Relaxed point defects in MgAl2O4 (Fd-3m)

Each is one defect in a periodic cell, named by the atoms that it adds and removes. Nearby atoms may have rearranged, and its site needn't be the most stable one. Unless it was free, the lattice is the bulk crystal's, which may come from another functional.

One interstitial Ne atom (Al24Mg12NeO48, charge +2), loosely relaxed in r2SCAN:
85
Lattice="-8.0846 -4.0423 4.0423 -4.0423 4.0423 8.0846 -4.0423 8.0846 -4.0423" pbc="T T T"
Al -4.029 6.069 -2.065
O -5.919 6.15 -1.971
O -6.367 7.881 -0.315
Al -1.974 2.024 -0.05
Al -6.067 5.986 -0.058
O -4.197 6.206 -0.129
O -3.896 1.933 0.045
O -9.926 3.981 -0.043
Al -8.041 4.075 0.067
O -6.11 4.143 0.115
O -7.934 5.943 0.104
O -5.384 8.874 0.178
Mg -6.964 0.996 1.079
Mg -11.072 5.104 1.051
Mg -7.047 9.252 1.104
O -3.943 0.112 1.801
O -2.11 1.869 1.831
Al -2.02 -0.014 1.876
O -6.063 6.002 1.857
Al -10.031 0.034 2.042
O -10.195 1.956 1.985
Al -4.005 2.003 1.986
Al -5.972 4.071 2.029
O -7.877 4.218 1.952
Al -7.959 6.117 1.998
Al -10.024 8.118 2.021
O -5.871 2.176 2.129
O -3.989 3.941 2.128
O -8.103 8.008 2.142
O -8.133 -0.079 2.158
O -12.227 3.942 2.153
O -9.907 6.198 2.19
Mg -4.968 -0.975 3.032
Mg -8.987 3.067 3.02
Mg -4.985 7.118 3.041
O -8.131 -1.892 3.937
O -4.084 2.164 3.918
O -5.854 3.971 3.916
O -7.985 6.219 3.937
Ne -12.075 6.626 3.859
O -9.884 7.98 3.946
O -9.923 -0.093 4.011
Al -7.983 0.021 4.032
Al -5.975 2.048 4.036
Al -11.95 3.902 4.022
Al -9.756 6.115 4.05
Al -7.959 8.147 4.038
O -7.888 1.946 4.138
Al -3.975 4.072 4.065
O -10.184 4.271 4.095
O -6.086 0.132 4.156
O -6.073 8.264 4.179
O -7.907 10.036 4.154
Mg -11.14 1.075 4.958
Mg -11.103 9.084 5.005
Mg -6.931 5.058 5.072
O -7.889 0.148 5.937
O -6.095 1.943 5.946
O -10.233 6.027 5.851
Al -8 2.057 6.03
O -11.893 4.223 5.951
O -3.852 4.174 5.964
O -7.903 8.223 5.96
O -9.955 2.116 6.12
O -8.172 3.974 6.109
Al -10.039 4.054 6.065
Al -14.071 8.125 6.1
O -5.876 6.223 6.174
O -12.154 7.952 6.213
O -13.936 6.229 6.296
Al -12.064 6.069 6.351
Mg -9.571 -0.526 6.542
Mg -9.054 7.097 7.035
Mg -4.976 3.053 7.058
O -8.154 2.159 7.922
O -9.959 3.967 7.925
Al -8.053 4.072 8.028
Al -10.052 2.059 8.098
O -6.14 4.157 8.11
O -12.158 6.207 8.134
O -10.145 0.146 8.22
O -11.949 1.947 8.2
Al -14.099 6.13 8.173
O -10.138 1.945 10.001
Al -12.049 2.048 10.121

One interstitial Ne atom (Al24Mg12NeO48, charge +4), loosely relaxed in r2SCAN:
85
Lattice="-8.0846 -4.0423 4.0423 -4.0423 4.0423 8.0846 -4.0423 8.0846 -4.0423" pbc="T T T"
Al -6.031 8.081 -2.02
Al -4.006 6.028 -1.851
O -5.877 6.159 -1.878
O -9.938 3.911 -0.102
O -5.947 7.944 -0.098
Al -2.033 1.99 -0.02
Al -8.039 3.999 0.002
O -7.974 5.94 0.042
Al -6.046 6.043 0.047
O -4.148 6.123 -0.037
O -3.945 1.877 0.096
O -6.157 4.147 0.112
Mg -7.026 0.951 0.997
Mg -11.134 5.013 0.982
Mg -7.071 9.076 1.005
O -3.904 -0.008 1.876
O -10.224 1.863 1.886
O -2.131 1.875 1.9
O -7.988 4.143 1.902
O -6.218 5.95 1.936
Al -4.039 1.986 1.998
Al -6.051 4.015 2.006
Al -8.104 6.002 1.97
O -8.202 -0.149 2.085
O -5.95 2.107 2.099
O -4.159 3.894 2.128
O -8.274 7.925 2.143
O -12.207 3.897 2.166
O -10.042 6.196 2.178
Mg -5.097 -0.991 3.023
Mg -9.063 2.956 2.994
Mg -4.998 7.022 3.01
O -8.191 -1.944 3.892
O -10.01 -0.154 3.894
O -4.161 2.076 3.911
O -5.956 3.899 3.922
O -8.291 6.146 3.935
O -8.787 9.522 3.914
Al -8.126 -0.039 3.993
O -6.217 0.092 4.032
Al -6.077 2.013 3.962
Al -4.024 3.992 4.006
Al -10.118 5.745 4.011
Al -7.868 7.872 4.009
O -7.983 1.854 4.13
Al -12.148 3.978 4.095
O -10.215 3.986 4.147
O -11.977 5.885 4.129
O -6.14 8.22 4.09
O -7.826 10.491 4.125
Ne -10.548 8.095 4.212
Mg -7.098 5.005 5.027
Mg -11.094 0.937 5.074
Mg -11.567 9.575 5.536
Al -6.081 -0.057 5.79
O -7.941 0.045 5.92
O -6.181 1.818 5.864
O -3.902 4.133 5.925
O -10.173 5.903 5.877
O -7.973 8.185 5.859
Al -8.103 1.954 6.041
O -11.991 4.123 5.963
Al -12.071 6.023 6.048
O -8.181 3.867 6.147
Al -10.097 3.958 6.076
O -5.969 6.143 6.12
Al -14.138 8.028 6.054
Al -6.037 8.041 6.055
O -9.99 2.063 6.168
O -14.019 6.136 6.189
O -12.22 7.911 6.18
Mg -5.238 3.145 6.895
Mg -9.104 7.051 7.049
Mg -9.074 -1.065 7.063
O -8.181 2.094 7.923
Al -10.097 1.965 8.05
O -9.98 3.879 7.954
Al -8.089 4.027 8.047
O -12.152 6.142 7.969
Al -13.965 6.058 8.085
O -10.205 0.051 8.182
O -11.992 1.863 8.188
O -6.179 4.15 8.187
O -10.129 1.853 9.966
Al -12.116 1.994 10.077

One interstitial Ne atom (Al24Mg12NeO48, charge -2), loosely relaxed in r2SCAN:
85
Lattice="-8.0846 -4.0423 4.0423 -4.0423 4.0423 8.0846 -4.0423 8.0846 -4.0423" pbc="T T T"
O -5.87 6.119 -2.012
Al -3.984 6.101 -2.031
Al -6.049 8.043 -2.03
O -6.003 7.815 -0.185
O -9.952 3.977 -0.078
Al -8.013 4.007 -0.05
O -7.785 5.857 -0.086
Al -5.961 5.956 -0.12
O -4.083 6.192 -0.148
Al -2.005 2.032 0.024
O -6.064 4.053 0.039
O -3.9 1.89 0.166
Mg -6.826 9.211 0.884
Mg -7.054 1.042 1.023
Mg -11.058 5.092 0.972
O -9.682 6.357 1.46
O -7.904 4.16 1.838
O -6.04 5.911 1.763
Al -7.938 6.134 1.785
O -3.929 0.084 1.945
O -2.118 1.905 1.926
Al -9.944 8.105 1.904
O -10.16 1.994 1.954
Al -4.024 2.016 2.043
Al -6.017 4.048 1.972
O -8.041 8.15 2.028
Al -10.082 0.044 2.053
O -5.928 2.172 2.133
O -12.215 3.956 2.123
O -8.184 -0.066 2.155
O -4.111 3.948 2.152
Ne -11.359 6.11 2.788
Mg -9.07 3.175 3.061
Mg -5.132 7.009 3.068
Mg -5.046 -1.042 3.172
O -7.858 6.252 3.577
O -4.124 2.177 3.94
O -5.953 3.985 3.949
O -9.878 7.828 3.865
Al -7.95 8.132 3.949
O -8.186 -1.869 3.963
O -9.977 -0.083 3.97
Al -6.065 2.098 4.041
Al -8.071 0.061 4.052
O -6.189 0.261 4.057
Al -12.209 4.051 4.103
Al -4.055 4.08 4.07
O -7.996 1.984 4.178
O -10.262 4.313 4.17
O -6.095 8.26 4.193
O -7.943 10.029 4.177
O -12.745 5.793 4.391
Al -9.442 6.052 4.601
Mg -11.044 8.97 5.033
Mg -11.113 1.044 5.064
Mg -7.152 5.129 5.139
O -7.952 0.13 5.959
O -6.138 1.906 5.965
O -12.049 4.028 6.008
O -3.946 4.196 5.992
O -7.884 8.295 5.981
Al -8.059 1.996 6.111
Al -10.135 4.052 6.134
Al -12.311 6.012 6.118
O -10.524 5.951 6.124
O -12.279 7.949 6.143
Al -14.164 8.112 6.12
O -9.99 2.131 6.215
O -5.909 6.206 6.208
O -8.117 3.809 6.283
O -14.17 6.237 6.342
Mg -8.975 6.95 6.95
Mg -9.171 -0.958 7.108
Mg -5.026 3.025 7.08
O -8.181 2.057 8.049
O -9.973 3.918 8.03
O -12.272 6.176 8.032
Al -10.093 2.03 8.14
Al -8.055 4.006 8.133
O -10.248 0.151 8.243
O -12.017 1.941 8.233
O -6.14 4.147 8.215
Al -14.133 6.13 8.164
O -10.224 1.941 10.052
Al -12.122 2.06 10.139

One interstitial Ne atom (Al24Mg12NeO48, charge +3, atomic moments summing to 0.9 μB), loosely relaxed in r2SCAN:
85
Lattice="-8.0846 -4.0423 4.0423 -4.0423 4.0423 8.0846 -4.0423 8.0846 -4.0423" pbc="T T T"
Al -4.021 6.059 -2.072
O -5.921 6.191 -1.946
Al -1.963 2.03 -0.051
O -9.929 3.973 -0.058
Al -6.054 5.928 -0.053
O -4.2 6.214 -0.134
O -6.396 7.91 -0.137
O -3.883 1.917 0.074
Al -8.047 4.074 0.064
O -6.106 4.118 0.108
O -7.911 5.952 0.102
O -5.436 8.859 0.114
Mg -11.06 5.111 1.042
Mg -6.975 1.001 1.083
Mg -7.15 9.324 1.178
Al -1.999 -0.023 1.821
O -3.894 0.101 1.845
O -6.057 5.993 1.849
O -2.084 1.854 1.866
O -7.872 4.215 1.94
Al -10.029 0.033 2.046
O -10.2 1.961 1.988
Al -3.997 2.009 1.998
Al -5.969 4.056 2.029
Al -7.957 6.114 2.002
Al -10.034 8.113 2.028
O -5.864 2.166 2.131
O -3.98 3.938 2.121
O -8.138 -0.075 2.165
O -12.232 3.962 2.171
O -9.903 6.193 2.193
O -8.111 8.003 2.16
Mg -4.982 -0.989 3.037
Mg -8.965 3.056 3.009
Mg -4.998 7.113 3.046
Ne -12.102 6.581 3.839
O -8.131 -1.895 3.936
O -4.089 2.175 3.911
O -5.851 3.97 3.908
O -7.986 6.216 3.941
O -9.923 -0.098 4.032
Al -7.977 0.022 4.037
Al -5.978 2.045 4.037
Al -11.885 3.883 3.992
Al -9.753 6.118 4.049
O -9.888 7.977 3.959
Al -7.964 8.142 4.049
O -7.882 1.946 4.14
Al -3.974 4.085 4.056
O -10.153 4.26 4.093
O -6.083 0.128 4.161
O -6.079 8.267 4.182
O -7.911 10.041 4.154
Mg -11.147 1.078 4.954
Mg -11.103 9.094 5.008
Mg -6.924 5.055 5.068
O -7.888 0.155 5.941
O -6.086 1.94 5.947
O -11.956 4.239 5.874
O -10.232 6.006 5.858
Al -7.994 2.059 6.029
O -3.847 4.17 5.953
O -7.908 8.224 5.97
O -9.966 2.126 6.113
O -8.166 3.977 6.11
Al -10.028 4.054 6.054
Al -14.066 8.135 6.084
O -5.879 6.226 6.178
O -12.151 7.958 6.211
Al -12.052 6.094 6.337
O -13.922 6.216 6.269
Mg -9.591 -0.48 6.504
Mg -4.977 3.062 7.049
Mg -9.038 7.069 7.041
O -8.154 2.171 7.925
O -9.973 3.975 7.92
Al -8.053 4.068 8.021
Al -10.056 2.061 8.092
O -6.134 4.163 8.1
O -12.162 6.201 8.115
O -10.145 0.15 8.209
O -11.953 1.956 8.199
Al -14.098 6.125 8.171
O -10.141 1.948 9.992
Al -12.049 2.052 10.119

One interstitial Ne atom (Al52Mg26NeO104), relaxed in r2SCAN:
183
Lattice="12.1269 4.0423 0 4.0423 0 12.1269 0 -12.1269 4.0423" pbc="T T T"
Al 6.07 2.023 0.002
Mg 9.102 1.018 1.009
O 1.911 -2.135 1.906
O 10.01 -2.127 1.915
O 4.163 0.115 1.922
O 12.221 0.117 1.919
Al 2.006 -4.041 2.034
Al 8.113 -2.008 2.036
Al 6.08 0.028 2.035
Al 12.12 2.025 2.021
O 7.993 -0.093 2.145
O 10.213 2.138 2.134
O 3.949 -4.134 2.204
O 6.216 -1.869 2.173
Mg 7.072 -5.052 3.033
Mg 3.033 -1.01 3.032
Mg 11.117 -1.005 3.043
O 6.177 -8.196 3.931
O 3.926 -5.963 3.946
O 12.016 -5.951 3.931
O 2.119 -4.155 3.947
O 10.218 -4.151 3.934
O 7.993 -1.898 3.95
O 6.188 -0.093 3.948
O 12.018 2.135 3.933
Al 8.087 -8.084 4.04
Al 2.019 -6.064 4.048
Al 10.106 -6.062 4.041
Al 12.127 -4.042 4.042
Al 10.108 2.027 4.046
Al 4.041 -4.04 4.059
Al 6.078 -2.006 4.07
Al 8.097 0.011 4.052
O 4.156 -10.213 4.154
O 1.908 -7.975 4.151
O 9.996 -7.971 4.15
O 8.194 -6.173 4.151
O 5.965 -3.922 4.16
O 4.161 -2.117 4.16
O 12.236 -2.132 4.153
O 1.911 0.106 4.152
O 10.004 0.118 4.159
O 8.2 1.918 4.156
Mg 1.003 -11.114 5.052
Mg 5.049 -7.086 5.051
Mg 9.103 -3.033 5.058
Mg 5.044 1.009 5.053
Mg 13.132 1.016 5.057
O 8.195 -7.975 5.949
O 5.957 -10.203 5.956
O 1.907 -6.178 5.956
O 9.995 -6.172 5.951
O 4.151 -3.93 5.956
O 12.235 -3.934 5.951
O 5.958 -2.127 5.967
O 8.2 0.118 5.959
O 9.998 1.916 5.958
Al 4.042 -10.108 6.065
Al 2.016 -8.089 6.06
Al 10.106 -8.081 6.063
Al 8.083 -6.067 6.06
Al 6.063 -4.042 6.063
Al 4.044 -2.017 6.067
Al 12.127 -2.021 6.063
Al 2.021 -0.003 6.064
Al 10.11 0.005 6.067
O 2.128 -10.001 6.169
O 3.926 -8.202 6.168
O 12.017 -8.191 6.175
O 6.169 -5.957 6.16
O 7.976 -4.155 6.17
O 2.132 -1.912 6.176
O 10.219 -1.906 6.171
O 3.932 -0.11 6.178
O 12.019 -0.108 6.176
Mg 7.083 -9.094 7.074
Mg 3.024 -5.052 7.068
Mg 11.121 -5.058 7.069
Mg 7.078 -0.998 7.076
O 3.927 -10.002 7.971
O 2.123 -8.202 7.968
O 10.216 -8.19 7.976
O 7.966 -5.967 7.966
O 6.163 -4.162 7.966
O 3.932 -1.911 7.976
O 12.017 -1.909 7.974
O 10.218 -0.108 7.976
Al 2.019 -10.111 8.081
Al 4.03 -8.095 8.075
Al 12.127 -8.084 8.085
Al 6.049 -6.078 8.057
Al 8.086 -4.045 8.068
Al 10.107 -2.02 8.078
Al 4.039 0 8.087
Al 12.126 0 8.084
Al 14.147 2.02 8.086
O 5.939 -7.991 8.179
O 4.134 -6.186 8.177
O 12.236 -6.177 8.194
O 10.007 -3.929 8.179
O 8.2 -2.122 8.181
O 5.95 0.112 8.196
O 14.036 0.109 8.193
O 12.237 1.91 8.196
Mg 9.094 -7.073 9.096
Mg 5.055 -3.032 9.093
Mg 13.136 -3.036 9.084
Mg 9.099 1.016 9.091
O 8.178 -3.951 9.923
O 4.133 -7.991 9.983
O 12.237 -7.976 9.994
O 5.91 -6.215 9.954
O 14.041 -6.18 9.993
O 9.993 -2.137 9.996
O 4.151 0.11 9.995
O 12.237 0.109 9.994
O 14.037 1.91 9.996
Al 8.085 -10.103 10.104
Al 6.047 -8.111 10.092
Al 4.014 -6.077 10.091
Al 12.134 -6.066 10.106
Al 10.12 -4.043 10.092
Al 8.086 -2.007 10.092
Al 6.063 0.008 10.105
Al 14.146 -0.001 10.101
Al 12.127 2.02 10.106
O 6.169 -10.007 10.213
O 7.964 -8.199 10.205
O 10.216 -5.949 10.222
O 3.925 -4.16 10.201
O 12.032 -4.159 10.207
O 6.18 -1.91 10.22
O 14.243 -1.914 10.212
O 7.972 -0.094 10.205
O 10.219 2.127 10.219
Mg 6.991 -5.136 11.033
Mg 3.025 -9.102 11.118
Mg 11.123 -9.096 11.117
Mg 11.119 -1.011 11.118
Mg 15.154 3.036 11.113
O 7.97 -9.998 12.015
O 6.158 -8.2 12.008
O 14.257 -8.197 12.019
O 3.923 -5.963 12.007
O 12.031 -5.965 12.014
O 10.288 -4.137 12.037
O 7.994 -1.837 12.035
O 6.165 -0.094 12.011
O 14.255 -0.109 12.013
O 12.022 2.134 12.016
Al 6.057 -10.106 12.125
Al 8.08 -8.101 12.127
Al 10.119 -6.078 12.128
Al 4.026 -4.041 12.123
Ne 8.085 -4.042 12.126
Al 12.143 -4.043 12.13
Al 6.051 -2.005 12.127
Al 14.148 -2.02 12.127
Al 8.089 0.017 12.127
O 4.147 -10.217 12.237
O 10.003 -7.99 12.242
O 8.174 -6.246 12.22
O 5.881 -3.948 12.218
O 14.041 -3.932 12.24
O 4.139 -2.119 12.24
O 12.245 -2.121 12.247
O 10.012 0.116 12.245
Mg 5.049 -7.073 13.136
Mg 13.142 -7.078 13.141
Mg 9.178 -2.949 13.221
O 5.949 -10.211 14.035
O 8.197 -7.99 14.049
O 9.989 -6.174 14.034
Al 4.041 -10.105 14.148
Al 10.106 -8.092 14.149
O 12.244 -3.924 14.053
Al 8.082 -6.077 14.161
Al 14.15 -4.04 14.153
O 3.932 -8.193 14.259
O 12.017 -8.194 14.259
O 14.259 -5.951 14.258
O 6.175 -5.947 14.257
Mg 7.069 -9.1 15.163
